Relaxed structures: Cu2ZnGeS4

In Cu2ZnGeS4, one Zn atom in 4 was replaced by V, W or Ir. All runs used one cell of 32 atoms, in which the atoms and the lattice relaxed.

W substituting for Zn in Cu2ZnGeS4 (I-4), 1 in 4, spin-polarized, relaxed in r2SCAN (VASP):
{"group": "I-4", "cell": {"a": 7.506, "c": 21.25}, "sites": [["Cu", "4e", 0, 0, 0.2519], ["Cu", "4f", 0, 0.5, 0.5017], ["Cu", "8g", 0.2466, 0.751, 0.6243], ["Ge", "8g", 0.2429, 0.2519, 0.127], ["S", "8g", 0.0023, 0.2522, 0.4398], ["S", "8g", 0.0046, 0.2475, 0.6862], ["S", "8g", 0.0062, 0.7553, 0.1878], ["S", "8g", 0.0066, 0.7482, 0.9357], ["W", "2b", 0, 0, 0.5], ["Zn", "2a", 0, 0, 0], ["Zn", "2c", 0, 0.5, 0.25], ["Zn", "2d", 0, 0.5, 0.75]]}

W substituting for Zn in Cu2ZnGeS4 (I-4), 1 in 4, spin-polarized, relaxed in PBEsol (VASP):
{"group": "I-4", "cell": {"a": 7.467, "c": 21.16}, "sites": [["Cu", "4e", 0, 0, 0.2513], ["Cu", "4f", 0, 0.5, 0.5018], ["Cu", "8g", 0.2442, 0.7493, 0.6246], ["Ge", "8g", 0.2424, 0.2509, 0.1271], ["S", "8g", 0.0019, 0.2463, 0.6869], ["S", "8g", 0.0028, 0.7475, 0.9364], ["S", "8g", 0.0067, 0.2521, 0.44], ["S", "8g", 0.0109, 0.7559, 0.1881], ["W", "2b", 0, 0, 0.5], ["Zn", "2a", 0, 0, 0], ["Zn", "2c", 0, 0.5, 0.25], ["Zn", "2d", 0, 0.5, 0.75]]}

Ir substituting for Zn in Cu2ZnGeS4 (I-4), 1 in 4, spin-polarized, relaxed in r2SCAN (VASP):
{"group": "I-4", "cell": {"a": 7.498, "c": 21.105}, "sites": [["Cu", "4e", 0, 0, 0.251], ["Cu", "4f", 0, 0.5, 0.0012], ["Cu", "8g", 0.2485, 0.2495, 0.375], ["Ge", "8g", 0.2475, 0.2511, 0.1251], ["Ir", "2b", 0, 0, 0.5], ["S", "8g", 0.0015, 0.2451, 0.187], ["S", "8g", 0.0018, 0.7465, 0.4366], ["S", "8g", 0.0047, 0.7461, 0.9365], ["S", "8g", 0.0051, 0.2468, 0.6861], ["Zn", "2a", 0, 0, 0], ["Zn", "2c", 0, 0.5, 0.25], ["Zn", "2d", 0, 0.5, 0.75]]}

Ir substituting for Zn in Cu2ZnGeS4 (I-4), 1 in 4, spin-polarized, relaxed in PBEsol (VASP) (doubtful):
{"group": "I-4", "cell": {"a": 7.45, "c": 20.985}, "sites": [["Cu", "4e", 0, 0, 0.2513], ["Cu", "4f", 0, 0.5, 0.0018], ["Cu", "8g", 0.2491, 0.7503, 0.6247], ["Ge", "8g", 0.2457, 0.2537, 0.1246], ["Ir", "2b", 0, 0, 0.5], ["S", "8g", 0.0029, 0.2457, 0.686], ["S", "8g", 0.0029, 0.7453, 0.9371], ["S", "8g", 0.0032, 0.7562, 0.1875], ["S", "8g", 0.0049, 0.2512, 0.439], ["Zn", "2a", 0, 0, 0], ["Zn", "2c", 0, 0.5, 0.25], ["Zn", "2d", 0, 0.5, 0.75]]}
